Relaxed structures from a DFT study of Ga on Zn's site next to a vacancy of O in InGaZnO4 (P2/m)

They can include metastable forms and reference structures, such as a clean host or a free molecule. Learned potentials proposed many of the starting structures, and made any amorphous part.

A periodic cell (Ga25In24O95Zn23, charge +1), relaxed in HSE06:
167
Lattice="-6.6269 -7.6318 8.5523 -6.6422 7.5823 -8.6074 -3.3892 -9.5682 -8.6349" pbc="T T T"
O -9.962 -1.876 -14.996
Ga -8.372 -2.894 -14.664
O -13.334 -5.793 -12.837
O -6.717 -5.767 -12.793
O -8.393 -2.898 -12.759
O -9.997 -5.767 -12.689
O -11.622 -2.899 -12.657
O -10.012 -0.078 -12.652
O -8.316 2.781 -12.661
In -11.678 -4.843 -11.687
In -8.36 -4.833 -11.656
In -6.688 -1.952 -11.643
In -8.319 0.907 -11.566
In -10.014 -1.99 -11.534
O -11.707 -6.764 -10.702
O -6.715 -3.88 -10.662
O -8.357 -6.739 -10.555
O -8.343 -1.026 -10.614
O -10.014 -3.908 -10.527
Ga -13.384 -9.6 -8.66
Zn -4.942 -6.803 -8.67
Zn -11.689 -6.744 -8.716
Zn -6.668 -3.893 -8.673
Ga -6.692 -9.571 -8.616
Ga -8.36 -6.74 -8.612
Ga -10.022 -3.897 -8.579
Zn -8.324 -1.017 -8.624
Ga -5.024 -1.006 -8.588
Ga -6.664 1.861 -8.573
Ga -8.286 4.749 -8.591
O -13.418 -7.725 -8.437
O -6.731 -7.695 -8.411
O -8.4 -4.861 -8.4
O -10.059 -2.009 -8.419
O -6.702 3.746 -8.374
O -9.971 -7.651 -8.314
O -11.633 -4.813 -8.302
O -4.959 -4.846 -8.297
O -6.609 -1.951 -8.28
O -8.266 0.938 -8.287
O -15.142 -6.848 -6.561
O -13.421 -9.64 -6.516
O -6.718 -9.612 -6.477
O -8.382 -6.764 -6.454
O -10.043 -3.903 -6.458
O -11.692 -1.047 -6.462
O -9.956 -9.559 -6.379
O -11.623 -6.713 -6.355
O -4.898 -6.735 -6.409
O -3.4 -3.883 -6.432
O -5.043 -1.013 -6.427
O -6.691 1.855 -6.424
O -8.333 4.747 -6.448
O -13.273 -3.862 -6.346
O -6.593 -3.843 -6.338
O -8.254 -0.968 -6.348
O -9.902 1.907 -6.349
O -4.927 4.824 -6.333
Ga -8.337 -10.52 -6.171
Ga -9.997 -7.674 -6.171
Ga -11.65 -4.826 -6.161
Zn -11.685 -10.535 -6.101
Zn -13.349 -7.693 -6.112
Zn -6.678 -7.674 -6.064
Zn -8.326 -4.82 -6.071
Ga -4.987 -4.818 -6.139
Zn -9.977 -1.962 -6.061
Ga -6.635 -1.95 -6.137
Ga -8.289 0.922 -6.135
Zn -5.025 -10.497 -6.018
Zn -3.345 -1.942 -6.042
Zn -4.986 0.924 -6.035
Zn -6.637 3.793 -6.041
Ga -3.375 -7.66 -5.876
O -8.342 -10.517 -4.226
O -10.002 -7.678 -4.226
O -11.648 -4.819 -4.217
O -5.003 -4.845 -4.196
O -13.294 -1.952 -4.209
O -6.656 -1.949 -4.196
O -8.305 0.91 -4.196
O -10.002 -13.361 -4.126
O -11.658 -10.516 -4.113
O -13.329 -7.667 -4.117
O -6.629 -7.642 -4.079
O -8.303 -4.797 -4.087
O -9.946 -1.943 -4.083
O -3.317 -1.926 -4.052
O -11.603 0.902 -4.094
O -4.957 0.937 -4.045
In -11.671 -12.441 -3.111
In -8.352 -12.428 -3.115
In -10.002 -9.577 -3.105
In -6.686 -9.564 -3.076
In -11.65 -6.725 -3.116
In -8.336 -6.714 -3.097
In -13.295 -3.867 -3.111
In -9.977 -3.86 -3.081
In -6.661 -3.849 -3.086
In -3.342 -3.839 -3.063
In -11.617 -1.006 -3.088
In -8.304 -0.994 -3.072
In -4.989 -0.983 -3.056
In -1.677 -0.967 -3.051
In -9.955 1.863 -3.092
In -6.637 1.872 -3.06
In -5.036 -6.69 -2.968
In -3.318 1.89 -3.035
O -11.668 -14.376 -2.105
O -6.716 -11.49 -2.09
O -8.359 -8.625 -2.093
O -10.008 -5.778 -2.096
O -11.655 -2.912 -2.092
O -5.02 -2.91 -2.071
O -6.664 -0.048 -2.061
O -8.379 -14.356 -2.006
O -10.001 -11.483 -1.991
O -11.651 -8.62 -1.985
O -13.28 -5.76 -1.968
O -3.37 -5.728 -2.018
O -8.309 -2.896 -1.957
O -9.963 -0.036 -1.965
O -5.044 -8.609 -1.905
O -6.686 -5.739 -1.936
O -1.665 -2.853 -1.923
O -3.308 -0.022 -1.921
Ga -10.002 -16.957 -0.157
Ga -8.45 -14.429 -0.066
Zn -6.706 -11.499 -0.102
Zn -8.337 -8.617 -0.104
Zn -9.984 -5.746 -0.109
Zn -11.642 -2.864 -0.106
Zn -4.985 -2.872 -0.085
Zn -6.639 -0.026 -0.074
Ga -10.008 -11.512 -0.048
Ga -5.04 -8.617 0.038
Ga -6.683 -5.745 0.01
Zn -3.336 -5.708 -0.031
Ga -8.329 -2.891 -0.016
O -8.42 -12.528 0.16
O -10.047 -9.628 0.16
O -11.688 -6.755 0.173
O -5.067 -6.72 0.202
O -6.711 -3.859 0.202
O -8.385 -1.006 0.185
O -11.691 -0.867 0.192
O -1.585 -0.889 0.187
O -6.644 -9.556 0.31
O -8.282 -6.676 0.3
O -9.94 -3.8 0.284
O -3.254 -3.749 0.321
O -4.906 -0.931 0.306
O -8.35 -2.899 2.142
O -6.698 -5.76 2.158
O -8.264 -8.569 2.256
O -9.906 -5.697 2.251
O -4.912 -2.829 2.268
Ga -6.66 -9.554 2.445
Ga -8.302 -6.685 2.439
Ga -9.946 -3.817 2.445
Zn -8.338 -12.456 2.5
Zn -4.984 -6.68 2.525
Zn -6.637 -3.812 2.519
Ga -3.291 -3.785 2.458
O -8.298 -6.697 4.394
In -6.634 -5.719 5.459
O -6.654 -7.619 6.558

A periodic cell (Ga25In24O95Zn23, charge +3), relaxed in HSE06:
167
Lattice="-6.6269 -7.6318 8.5523 -6.6422 7.5823 -8.6074 -3.3892 -9.5682 -8.6349" pbc="T T T"
Ga -10.012 -1.976 -16.884
O -9.926 -1.925 -14.978
Ga -8.32 -2.94 -14.475
O -13.322 -5.773 -12.841
O -6.745 -5.735 -12.794
O -9.993 -5.744 -12.669
O -8.396 -2.895 -12.652
O -10.005 -0.109 -12.654
O -11.602 -2.892 -12.605
O -8.319 2.78 -12.644
In -11.674 -4.844 -11.645
In -8.368 -4.844 -11.576
In -6.682 -1.927 -11.555
In -8.321 0.902 -11.558
In -10.021 -1.978 -11.45
O -11.706 -6.765 -10.691
O -6.714 -3.868 -10.633
O -8.354 -1.004 -10.566
O -8.361 -6.756 -10.545
O -10.028 -3.907 -10.479
Zn -11.696 -6.743 -8.702
Zn -5.044 -6.721 -8.73
Ga -8.375 -6.749 -8.598
Zn -6.682 -3.877 -8.644
Zn -8.329 -1 -8.582
Ga -5.022 -0.991 -8.563
Ga -6.662 1.861 -8.557
Ga -8.293 4.713 -8.623
O -13.429 -7.745 -8.488
Ga -10.038 -3.908 -8.538
O -6.739 -7.708 -8.448
O -8.406 -4.871 -8.398
O -10.079 -2.004 -8.377
O -6.701 3.751 -8.407
O -9.987 -7.653 -8.307
O -11.668 -4.809 -8.273
O -4.965 -4.816 -8.296
O -6.611 -1.937 -8.282
O -8.278 0.962 -8.249
O -13.496 -9.659 -6.572
O -15.117 -6.842 -6.562
O -6.679 -9.625 -6.526
O -8.375 -6.787 -6.465
O -10.045 -3.932 -6.457
O -8.328 4.759 -6.478
O -9.96 -9.567 -6.398
O -11.647 -6.728 -6.357
O -4.905 -6.737 -6.392
O -3.396 -3.906 -6.439
O -11.686 -1.037 -6.38
O -5.056 -1 -6.434
O -6.69 1.879 -6.413
O -4.935 4.852 -6.358
O -13.275 -3.83 -6.271
O -6.595 -3.841 -6.342
O -8.245 -0.959 -6.347
O -9.934 1.899 -6.283
Ga -8.328 -10.508 -6.2
Ga -10.006 -7.679 -6.181
Zn -11.704 -10.516 -6.123
Zn -13.361 -7.71 -6.09
Zn -6.667 -7.684 -6.068
Ga -11.665 -4.836 -6.148
Zn -8.317 -4.839 -6.079
Ga -4.991 -4.822 -6.143
Zn -9.952 -1.982 -6.104
Ga -6.636 -1.95 -6.136
Zn -3.37 -1.962 -6.105
Ga -8.291 0.934 -6.132
Zn -4.986 0.931 -6.029
Zn -6.64 3.805 -6.015
Zn -5.091 -10.549 -5.901
Ga -3.361 -7.611 -5.872
O -8.319 -10.479 -4.253
O -10.002 -13.247 -4.171
O -10.006 -7.676 -4.238
O -5.014 -4.863 -4.195
O -11.649 -4.832 -4.207
O -6.652 -1.964 -4.195
O -8.31 0.914 -4.194
O -11.694 -10.464 -4.131
O -13.337 -7.685 -4.099
O -6.622 -7.66 -4.085
O -8.283 -4.823 -4.097
O -9.867 -2.004 -4.124
O -3.422 -1.995 -4.107
O -13.274 -1.883 -4.098
O -4.955 0.928 -4.037
O -11.725 0.842 -3.943
In -11.477 -1.1 -3.16
In -1.811 -1.051 -3.226
In -11.696 -12.376 -3.144
In -8.333 -12.364 -3.14
In -10.006 -9.563 -3.129
In -6.684 -9.55 -3.057
In -11.65 -6.732 -3.112
In -8.331 -6.73 -3.118
In -13.293 -3.889 -3.09
In -9.945 -3.909 -3.094
In -6.661 -3.865 -3.081
In -3.375 -3.881 -3.065
In -8.266 -1.008 -3.084
In -5.021 -0.997 -3.05
In -9.948 1.876 -3.096
In -6.64 1.876 -3.061
In -3.329 1.9 -3.05
In -5.041 -6.703 -2.983
O -11.692 -14.319 -2.173
O -8.348 -14.287 -2.065
O -6.711 -11.462 -2.075
O -8.364 -8.623 -2.094
O -9.991 -5.804 -2.091
O -11.622 -2.937 -2.118
O -5.028 -2.924 -2.056
O -6.663 -0.044 -2.055
O -10.003 -11.451 -2
O -11.63 -8.609 -1.959
O -13.281 -5.772 -1.954
O -3.383 -5.754 -2.013
O -1.682 -2.835 -1.959
O -3.276 -0.051 -1.962
O -9.931 -0.048 -2.023
O -5.058 -8.596 -1.871
O -6.69 -5.759 -1.93
O -8.309 -2.915 -1.947
O -9.965 -15.431 -0.163
Ga -8.38 -14.365 -0.118
Ga -10.009 -11.498 -0.057
Zn -6.708 -11.464 -0.093
Zn -8.339 -8.609 -0.13
Zn -9.967 -5.772 -0.115
Zn -11.622 -2.914 -0.123
Zn -4.985 -2.88 -0.078
O -11.713 -0.896 -0.129
Ga -10.005 -0.042 -0.081
Zn -6.652 -0.026 -0.07
Ga -6.682 -5.752 -0.004
Zn -3.353 -5.726 -0.031
Ga -8.339 -2.9 -0.011
Ga -3.309 -0.004 -0.024
Ga -5.048 -8.602 0.065
O -1.556 -0.905 0.06
O -8.41 -12.501 0.153
O -10.03 -9.612 0.2
O -11.678 -6.738 0.199
O -6.718 -3.876 0.23
O -8.408 -1.008 0.175
O -5.08 -6.717 0.252
O -9.941 -3.837 0.309
O -3.25 -3.773 0.319
O -4.901 -0.926 0.283
O -6.658 -9.525 0.37
O -8.264 -6.691 0.362
O -8.367 -2.878 2.134
O -4.895 -2.814 2.242
O -9.876 -5.709 2.341
O -6.69 -5.745 2.257
O -8.266 -8.567 2.409
Zn -8.333 -12.452 2.515
Ga -6.655 -9.535 2.466
Ga -8.276 -6.685 2.463
Ga -9.945 -3.821 2.451
Zn -6.637 -3.776 2.471
Ga -3.29 -3.787 2.456
Zn -5.001 -6.678 2.578
O -8.212 -6.725 4.512
In -6.639 -5.536 5.413

A periodic cell (Ga25In24O95Zn23, charge +2, net moment 1 μB), relaxed in HSE06:
167
Lattice="-6.6269 -7.6318 8.5523 -6.6422 7.5823 -8.6074 -3.3892 -9.5682 -8.6349" pbc="T T T"
Ga -10.019 -1.977 -16.965
O -9.936 -1.926 -15.014
Ga -8.331 -2.934 -14.521
O -13.32 -5.776 -12.843
O -6.743 -5.742 -12.802
O -9.995 -5.751 -12.68
O -8.396 -2.896 -12.685
O -10.007 -0.108 -12.682
O -8.318 2.779 -12.657
O -11.61 -2.893 -12.621
In -11.675 -4.844 -11.657
In -8.366 -4.842 -11.6
In -6.679 -1.937 -11.582
In -8.323 0.901 -11.581
In -10.02 -1.977 -11.48
O -11.704 -6.765 -10.697
O -6.712 -3.875 -10.645
O -8.35 -1.009 -10.59
O -8.364 -6.749 -10.548
O -10.022 -3.905 -10.5
Zn -11.684 -6.746 -8.711
Zn -5.055 -6.714 -8.717
Zn -6.682 -3.873 -8.655
Ga -6.711 -9.564 -8.639
Ga -8.377 -6.741 -8.603
Ga -10.03 -3.898 -8.554
Zn -8.331 -1.006 -8.601
Ga -5.021 -1 -8.571
Ga -6.666 1.851 -8.57
Ga -8.296 4.702 -8.608
O -13.414 -7.737 -8.455
O -6.75 -7.698 -8.417
O -8.404 -4.864 -8.401
O -10.068 -2.004 -8.405
O -6.701 3.737 -8.384
O -9.98 -7.658 -8.31
O -11.646 -4.815 -8.291
O -4.967 -4.805 -8.288
O -6.614 -1.935 -8.281
O -8.277 0.95 -8.265
O -13.472 -9.658 -6.552
O -6.693 -9.62 -6.509
O -15.107 -6.831 -6.549
O -8.385 -6.77 -6.456
O -10.046 -3.912 -6.457
O -8.333 4.751 -6.473
O -9.958 -9.562 -6.384
O -11.633 -6.723 -6.356
O -4.916 -6.72 -6.378
O -3.399 -3.885 -6.427
O -11.69 -1.037 -6.434
O -5.047 -1.011 -6.426
O -6.693 1.863 -6.418
O -4.935 4.84 -6.352
O -13.27 -3.85 -6.326
O -6.601 -3.837 -6.337
O -8.254 -0.966 -6.343
O -9.922 1.9 -6.308
Ga -8.334 -10.515 -6.186
Ga -10.001 -7.677 -6.169
Ga -11.657 -4.834 -6.158
Zn -11.694 -10.525 -6.117
Zn -13.352 -7.704 -6.098
Zn -6.677 -7.674 -6.063
Zn -8.324 -4.826 -6.07
Ga -4.991 -4.808 -6.136
Zn -9.972 -1.967 -6.072
Ga -6.638 -1.947 -6.133
Zn -3.35 -1.944 -6.057
Ga -8.293 0.927 -6.135
Zn -4.988 0.926 -6.037
Zn -6.64 3.792 -6.026
Zn -5.079 -10.541 -5.928
Ga -3.364 -7.619 -5.911
O -8.327 -10.497 -4.24
O -10.002 -7.677 -4.227
O -11.648 -4.832 -4.218
O -5.009 -4.839 -4.192
O -6.653 -1.954 -4.193
O -13.285 -1.943 -4.179
O -8.305 0.913 -4.197
O -9.999 -13.331 -4.137
O -11.678 -10.488 -4.126
O -13.327 -7.686 -4.107
O -6.632 -7.653 -4.08
O -8.294 -4.806 -4.088
O -9.929 -1.96 -4.093
O -3.337 -1.938 -4.062
O -11.665 0.88 -4.022
O -4.962 0.933 -4.047
In -11.684 -12.409 -3.144
In -8.342 -12.398 -3.135
In -10.002 -9.57 -3.116
In -6.688 -9.554 -3.055
In -11.649 -6.73 -3.113
In -8.333 -6.718 -3.099
In -13.296 -3.887 -3.11
In -9.965 -3.88 -3.095
In -6.662 -3.853 -3.075
In -3.354 -3.853 -3.069
In -11.572 -1.047 -3.102
In -8.289 -0.999 -3.084
In -4.998 -0.988 -3.058
In -1.71 -0.991 -3.104
In -9.948 1.873 -3.105
In -6.64 1.873 -3.063
In -3.331 1.898 -3.061
In -5.036 -6.694 -2.994
O -11.707 -14.337 -2.152
O -6.713 -11.476 -2.082
O -8.365 -8.623 -2.088
O -10.003 -5.786 -2.094
O -11.646 -2.938 -2.107
O -5.019 -2.911 -2.065
O -6.662 -0.048 -2.061
O -8.337 -14.309 -2.036
O -10.004 -11.469 -2.001
O -11.638 -8.615 -1.968
O -13.284 -5.774 -1.965
O -3.375 -5.745 -2.03
O -8.313 -2.901 -1.953
O -9.94 -0.032 -1.997
O -5.049 -8.594 -1.892
O -6.684 -5.747 -1.935
O -1.67 -2.859 -1.933
O -3.297 -0.023 -1.933
O -9.968 -15.394 -0.074
Ga -8.369 -14.359 -0.099
Ga -10.01 -11.493 -0.056
Zn -6.699 -11.474 -0.096
Zn -8.338 -8.61 -0.107
Zn -9.976 -5.761 -0.114
Zn -11.627 -2.919 -0.122
Zn -4.989 -2.878 -0.084
Ga -9.989 -0.035 -0.064
Zn -6.645 -0.027 -0.078
Ga -6.681 -5.746 0.006
Zn -3.349 -5.725 -0.045
Ga -8.33 -2.895 -0.016
O -11.682 -0.91 -0.032
Ga -5.041 -8.604 0.052
O -1.582 -0.916 0.099
O -8.414 -12.494 0.159
O -10.039 -9.616 0.178
O -11.684 -6.749 0.187
O -5.069 -6.715 0.22
O -6.713 -3.862 0.21
O -8.393 -1.007 0.187
O -6.645 -9.538 0.329
O -8.276 -6.678 0.32
O -9.934 -3.82 0.301
O -3.262 -3.773 0.323
O -4.908 -0.932 0.301
O -8.355 -2.89 2.144
O -6.694 -5.753 2.18
O -8.261 -8.565 2.3
O -9.896 -5.702 2.288
O -4.906 -2.823 2.26
Ga -6.656 -9.546 2.446
Ga -8.29 -6.683 2.444
Ga -9.944 -3.82 2.443
Zn -8.335 -12.444 2.507
Zn -6.637 -3.802 2.506
Ga -3.295 -3.791 2.456
Zn -4.998 -6.677 2.554
O -8.266 -6.699 4.433
In -6.642 -5.644 5.485

A periodic cell (Ga25In24O95Zn23, charge +1), relaxed in HSE06:
167
Lattice="-6.6269 -7.6318 8.5523 -6.6422 7.5823 -8.6074 -3.3892 -9.5682 -8.6349" pbc="T T T"
O -9.95 -1.937 -14.856
Ga -8.385 -2.903 -14.619
O -13.334 -5.792 -12.835
O -6.727 -5.76 -12.794
O -9.997 -5.76 -12.686
O -11.642 -2.913 -12.654
O -8.356 -2.922 -12.723
O -10.006 -0.063 -12.721
O -8.312 2.798 -12.655
In -11.677 -4.837 -11.677
In -8.362 -4.832 -11.627
In -10.014 -1.974 -11.6
In -6.686 -1.951 -11.615
In -8.333 0.898 -11.613
O -11.704 -6.758 -10.699
O -8.366 -6.74 -10.552
O -6.706 -3.88 -10.644
O -8.361 -1.018 -10.625
O -10.019 -3.887 -10.527
Ga -13.402 -9.612 -8.659
Zn -11.686 -6.743 -8.713
Zn -5.026 -6.74 -8.675
Zn -6.679 -3.875 -8.658
Ga -6.694 -9.575 -8.611
Ga -8.374 -6.74 -8.607
Ga -10.028 -3.889 -8.584
Zn -8.335 -1.009 -8.638
Ga -5.024 -1.001 -8.58
Ga -6.671 1.852 -8.577
Ga -8.297 4.725 -8.581
O -13.405 -7.735 -8.45
O -6.754 -7.7 -8.415
O -8.408 -4.859 -8.404
O -10.064 -2.001 -8.396
O -6.705 3.734 -8.383
O -9.978 -7.656 -8.312
O -11.637 -4.809 -8.298
O -4.965 -4.806 -8.288
O -6.619 -1.932 -8.281
O -8.276 0.94 -8.271
O -13.447 -9.658 -6.545
O -6.704 -9.622 -6.501
O -15.092 -6.813 -6.542
O -8.385 -6.764 -6.455
O -10.044 -3.906 -6.454
O -8.34 4.742 -6.464
O -9.958 -9.561 -6.38
O -11.625 -6.713 -6.353
O -4.922 -6.71 -6.377
O -3.399 -3.875 -6.424
O -11.691 -1.037 -6.435
O -5.046 -1.012 -6.423
O -6.696 1.856 -6.416
O -13.266 -3.845 -6.331
O -6.601 -3.834 -6.337
O -8.256 -0.966 -6.335
O -9.918 1.9 -6.318
O -4.928 4.825 -6.349
Ga -8.333 -10.519 -6.178
Ga -9.999 -7.675 -6.169
Ga -11.651 -4.825 -6.157
Zn -11.695 -10.531 -6.108
Zn -13.349 -7.704 -6.107
Zn -6.672 -7.675 -6.071
Zn -8.327 -4.821 -6.07
Ga -4.988 -4.81 -6.134
Zn -9.975 -1.963 -6.071
Ga -6.641 -1.945 -6.131
Ga -8.295 0.923 -6.132
Zn -5.002 -10.496 -6.025
Ga -3.362 -7.683 -6.008
Zn -3.346 -1.939 -6.038
Zn -4.989 0.926 -6.035
Zn -6.64 3.795 -6.036
O -8.338 -10.511 -4.233
O -10.002 -7.678 -4.225
O -11.65 -4.822 -4.213
O -5.008 -4.821 -4.19
O -13.29 -1.933 -4.178
O -6.655 -1.948 -4.189
O -8.313 0.912 -4.19
O -9.999 -13.358 -4.12
O -11.663 -10.506 -4.119
O -13.316 -7.683 -4.116
O -6.64 -7.65 -4.086
O -8.3 -4.8 -4.085
O -9.943 -1.95 -4.084
O -3.317 -1.92 -4.045
O -11.655 0.885 -4.038
O -4.959 0.935 -4.044
In -11.678 -12.425 -3.123
In -8.347 -12.414 -3.117
In -10.001 -9.574 -3.111
In -6.684 -9.562 -3.073
In -11.652 -6.73 -3.114
In -8.331 -6.717 -3.099
In -13.295 -3.88 -3.095
In -9.972 -3.872 -3.085
In -6.66 -3.851 -3.077
In -3.347 -3.842 -3.06
In -11.595 -1.031 -3.089
In -8.299 -0.996 -3.073
In -4.994 -0.983 -3.051
In -1.686 -0.975 -3.05
In -9.955 1.868 -3.084
In -6.641 1.876 -3.063
In -5.023 -6.696 -3.023
In -3.328 1.895 -3.043
O -11.699 -14.354 -2.125
O -6.718 -11.483 -2.082
O -8.359 -8.626 -2.091
O -10.005 -5.785 -2.094
O -11.65 -2.927 -2.088
O -5.019 -2.905 -2.063
O -6.665 -0.044 -2.059
O -8.351 -14.33 -2.008
O -10.002 -11.474 -1.994
O -11.645 -8.621 -1.975
O -13.29 -5.778 -1.971
O -3.373 -5.737 -2.033
O -8.312 -2.901 -1.955
O -9.96 -0.037 -1.974
O -5.032 -8.601 -1.92
O -6.676 -5.75 -1.944
O -1.667 -2.859 -1.92
O -3.303 -0.017 -1.921
Ga -8.386 -14.379 -0.055
Zn -6.7 -11.478 -0.098
Zn -8.334 -8.611 -0.107
Zn -9.979 -5.755 -0.111
Zn -3.344 -5.721 -0.051
Zn -11.636 -2.884 -0.088
Zn -4.989 -2.877 -0.079
Zn -6.646 -0.029 -0.072
Ga -10.009 -11.493 -0.048
Ga -5.034 -8.608 0.02
Ga -6.678 -5.75 -0.003
Ga -8.329 -2.896 -0.013
O -9.96 -15.436 0.057
O -11.714 -0.885 0.093
O -1.578 -0.913 0.131
O -8.415 -12.494 0.159
O -10.041 -9.613 0.17
O -11.688 -6.75 0.183
O -5.067 -6.721 0.211
O -6.713 -3.867 0.202
O -8.392 -1.012 0.182
O -6.636 -9.537 0.316
O -8.276 -6.676 0.31
O -9.934 -3.816 0.294
O -3.265 -3.772 0.322
O -4.911 -0.935 0.303
O -8.349 -2.899 2.147
O -6.694 -5.757 2.174
O -8.258 -8.565 2.283
O -9.895 -5.704 2.281
O -4.913 -2.83 2.266
Ga -8.289 -6.684 2.45
Ga -9.946 -3.818 2.45
Zn -8.335 -12.444 2.512
Ga -6.652 -9.542 2.45
Zn -4.993 -6.679 2.549
Zn -6.637 -3.811 2.523
Ga -3.296 -3.791 2.463
O -8.264 -6.706 4.432
In -6.64 -5.68 5.508
Ga -6.622 -7.632 7.982

A periodic cell (Ga25In24O95Zn23, charge +2, net moment 1 μB), relaxed in HSE06:
167
Lattice="-6.6269 -7.6318 8.5523 -6.6422 7.5823 -8.6074 -3.3892 -9.5682 -8.6349" pbc="T T T"
O -9.975 -1.875 -15.124
Ga -8.359 -2.92 -14.691
O -13.358 -5.809 -12.809
O -6.706 -5.775 -12.778
O -8.407 -2.891 -12.798
O -9.999 -5.773 -12.69
O -11.617 -2.898 -12.686
O -10.007 -0.082 -12.729
O -8.313 2.775 -12.693
In -11.674 -4.842 -11.698
In -8.364 -4.832 -11.667
In -6.691 -1.945 -11.665
In -10.015 -1.985 -11.561
In -8.32 0.905 -11.596
O -11.708 -6.757 -10.702
O -6.726 -3.868 -10.678
O -8.362 -6.735 -10.557
O -8.35 -1.021 -10.644
O -10.014 -3.897 -10.543
Ga -13.357 -9.614 -8.65
Ga -14.863 -6.678 -8.656
Zn -11.631 -6.718 -8.725
Zn -5.136 -6.68 -8.669
Zn -6.699 -3.844 -8.688
Ga -6.729 -9.596 -8.616
Ga -8.39 -6.729 -8.618
Ga -10.017 -3.875 -8.589
Zn -8.333 -1.003 -8.646
Ga -5.029 -0.992 -8.599
Ga -6.671 1.842 -8.581
Ga -8.318 4.671 -8.602
O -13.338 -7.724 -8.421
O -6.786 -7.717 -8.409
O -8.404 -4.852 -8.414
O -10.06 -1.991 -8.433
O -6.711 3.724 -8.375
O -9.971 -7.666 -8.313
O -11.625 -4.794 -8.311
O -4.973 -4.768 -8.306
O -6.621 -1.921 -8.291
O -8.279 0.94 -8.292
O -15.164 -6.846 -6.689
O -13.421 -9.639 -6.537
O -6.728 -9.621 -6.498
O -8.391 -6.748 -6.461
O -4.903 -6.725 -6.507
O -10.038 -3.884 -6.465
O -3.399 -3.866 -6.453
O -9.958 -9.556 -6.379
O -11.614 -6.691 -6.357
O -11.681 -1.03 -6.445
O -5.047 -1.012 -6.431
O -6.696 1.836 -6.421
O -8.35 4.704 -6.434
O -13.25 -3.83 -6.331
O -6.605 -3.827 -6.348
O -8.26 -0.966 -6.342
O -9.913 1.888 -6.317
O -4.924 4.795 -6.327
Ga -8.349 -10.533 -6.176
Ga -9.997 -7.67 -6.168
Ga -11.638 -4.806 -6.154
Ga -4.994 -4.789 -6.16
Zn -11.677 -10.546 -6.106
Zn -13.325 -7.695 -6.126
Zn -6.699 -7.68 -6.082
Zn -8.33 -4.808 -6.073
Ga -6.642 -1.938 -6.136
Ga -8.296 0.916 -6.125
Zn -5.058 -10.537 -6.029
Zn -9.975 -1.951 -6.048
Zn -3.344 -1.921 -6.045
Zn -4.986 0.919 -6.03
Zn -6.641 3.77 -6.039
Ga -3.391 -7.655 -5.946
O -8.343 -10.513 -4.233
O -10.003 -7.674 -4.23
O -5.003 -4.854 -4.23
O -11.644 -4.812 -4.215
O -6.657 -1.951 -4.194
O -13.289 -1.931 -4.181
O -8.309 0.904 -4.181
O -9.999 -13.379 -4.088
O -11.657 -10.516 -4.12
O -13.333 -7.662 -4.149
O -6.624 -7.639 -4.11
O -8.305 -4.794 -4.092
O -9.949 -1.937 -4.067
O -3.32 -1.929 -4.055
O -11.622 0.911 -4.038
O -4.957 0.929 -4.038
In -11.673 -12.433 -3.108
In -8.354 -12.412 -3.119
In -10.003 -9.567 -3.112
In -6.683 -9.556 -3.101
In -11.65 -6.721 -3.123
In -8.334 -6.71 -3.109
In -13.294 -3.872 -3.119
In -9.974 -3.861 -3.078
In -6.664 -3.854 -3.094
In -3.346 -3.85 -3.088
In -11.612 -1.011 -3.064
In -8.3 -1.001 -3.065
In -4.996 -0.993 -3.059
In -9.949 1.855 -3.078
In -6.637 1.866 -3.061
In -5.035 -6.693 -3
In -1.688 -0.978 -3.045
In -3.325 1.883 -3.03
O -11.675 -14.373 -2.06
O -6.705 -11.478 -2.107
O -8.35 -8.62 -2.109
O -10.005 -5.781 -2.1
O -3.37 -5.742 -2.051
O -11.658 -2.921 -2.083
O -5.018 -2.926 -2.084
O -6.664 -0.052 -2.056
O -9.995 -11.474 -1.988
O -11.66 -8.616 -1.999
O -13.289 -5.769 -1.982
O -6.681 -5.746 -1.953
O -8.308 -2.902 -1.953
O -8.398 -14.355 -1.913
O -5.035 -8.602 -1.933
O -1.674 -2.881 -1.932
O -9.964 -0.033 -1.941
O -3.309 -0.033 -1.909
Ga -10.001 -11.461 -0.051
Zn -6.647 -11.416 -0.126
Zn -8.329 -8.596 -0.121
Zn -9.974 -5.764 -0.116
Zn -3.347 -5.731 -0.057
Zn -11.623 -2.939 -0.106
Zn -4.998 -2.898 -0.098
Zn -6.643 -0.039 -0.073
Ga -5.028 -8.594 0.023
Ga -6.68 -5.751 -0.002
Ga -8.32 -2.91 -0.014
Ga -0.016 -0.017 -0.023
O -8.36 -12.413 0.177
O -10.041 -9.589 0.152
O -11.687 -6.748 0.167
O -5.066 -6.714 0.19
O -6.709 -3.875 0.204
O -8.374 -1.027 0.197
O -1.639 -0.982 0.198
O -11.651 -0.938 0.208
O -6.632 -9.509 0.31
O -8.274 -6.672 0.306
O -9.921 -3.827 0.298
O -3.283 -3.79 0.324
O -4.927 -0.965 0.311
O -6.691 -5.767 2.178
O -8.342 -2.912 2.159
O -8.255 -8.563 2.28
O -9.899 -5.714 2.278
O -4.919 -2.844 2.29
Zn -8.325 -12.405 2.485
Ga -6.645 -9.527 2.462
Ga -8.291 -6.685 2.461
Ga -9.935 -3.836 2.457
Zn -6.637 -3.828 2.544
Ga -3.311 -3.812 2.476
Zn -4.988 -6.678 2.565
O -8.286 -6.697 4.433
In -6.645 -5.722 5.518
O -6.663 -7.622 6.636
